Relaxed point defects in Pt3Ag (Pm-3m)

Each is one defect in a periodic cell, named by the atoms that it adds and removes. Nearby atoms may have rearranged, and its site needn't be the most stable one. Unless it was free, the lattice is the bulk crystal's, which may come from another functional.

One Pt vacancy (Ag12Pt35), relaxed in r2SCAN:
47
Lattice="3.968 7.936 3.968 3.968 3.968 -7.936 -7.936 3.968 3.968" pbc="T T T"
Ag 3.961 4.09 -7.807
Ag 3.975 7.814 -4.097
Pt 1.973 2.016 -3.987
Pt 1.933 5.945 -4.005
Ag 0 7.936 -3.968
Pt 5.952 9.92 -3.968
Pt -1.995 5.987 -3.931
Pt 1.984 3.968 -1.984
Pt 3.966 5.948 -2.028
Pt -3.981 6.001 -1.98
Pt 2.01 7.906 -2.012
Pt -1.931 7.967 -1.971
Pt 0.042 9.917 -1.976
Pt 3.939 9.884 -2.014
Pt -1.916 11.876 -1.981
Pt 1.984 11.904 -1.984
Pt 5.884 11.932 -1.987
Pt 0.002 1.988 -1.94
Pt -1.968 3.974 -1.944
Pt 0.014 5.915 -1.934
Ag -3.973 8.053 -0.119
Pt 1.995 5.92 0.019
Pt -1.984 5.952 0
Ag 0.044 7.915 0.018
Ag 3.968 7.936 0
Pt -1.915 9.916 -0.027
Pt 1.99 9.915 0.019
Ag 0.029 11.925 0.026
Ag 3.937 11.897 0.01
Ag 0.005 3.851 0.119
Pt -3.982 5.989 1.934
Pt -2 7.93 1.944
Pt -2.037 3.937 1.971
Pt -5.978 3.998 2.012
Pt 0.013 5.903 1.98
Pt 2.015 7.93 2.017
Pt 0 9.92 1.984
Pt -2.015 11.91 1.951
Pt -1.973 5.917 3.931
Ag -0.029 7.915 3.942
Pt -1.99 9.925 3.949
Ag -0.044 11.925 3.95
Pt -5.901 5.959 4.005
Ag -3.937 7.943 3.958
Pt 1.915 9.924 3.995
Pt -0.042 9.923 5.944
Pt -3.939 9.956 5.982

One Ag vacancy (Ag11Pt36), relaxed in r2SCAN:
47
Lattice="3.968 7.936 3.968 3.968 3.968 -7.936 -7.936 3.968 3.968" pbc="T T T"
Pt 2.038 3.968 -6.006
Pt 3.969 5.895 -6.01
Pt 1.984 1.984 -3.968
Ag 0 3.968 -3.968
Pt 1.99 5.942 -3.984
Ag 0.004 7.93 -3.973
Ag 3.981 7.936 -3.981
Pt 6.01 9.977 -3.969
Pt -1.984 3.968 -1.984
Pt 1.974 3.959 -1.977
Pt -0.012 5.957 -1.994
Pt 3.968 5.952 -1.984
Pt -2.042 7.931 -2.042
Pt 1.988 7.936 -1.988
Pt -0.015 9.909 -1.992
Pt 3.984 9.93 -1.99
Pt 1.977 11.913 -1.974
Pt 0.001 1.934 -1.928
Pt -1.928 1.934 0.001
Ag -3.968 3.968 0
Ag 0.001 3.98 0.001
Pt -1.994 5.957 -0.012
Pt 1.992 5.963 0.015
Ag -3.973 7.93 0.004
Ag 0 7.936 0
Ag 3.973 7.942 -0.004
Pt -1.992 9.909 -0.015
Pt 1.994 9.915 0.012
Ag -0.001 11.892 -0.001
Pt 1.928 13.938 -0.001
Pt -0.001 13.938 1.928
Pt -3.968 1.984 1.984
Pt -6.006 3.968 2.038
Pt -1.977 3.959 1.974
Pt 1.984 3.968 1.984
Pt -3.984 5.942 1.99
Pt 0.015 5.963 1.992
Pt -1.988 7.936 1.988
Pt 2.042 7.941 2.042
Pt 0.012 9.915 1.994
Pt -1.974 11.913 1.977
Pt -6.01 5.895 3.969
Pt -1.984 5.952 3.968
Ag -3.981 7.936 3.981
Ag -0.004 7.942 3.973
Pt -1.99 9.93 3.984
Pt -3.969 9.977 6.01
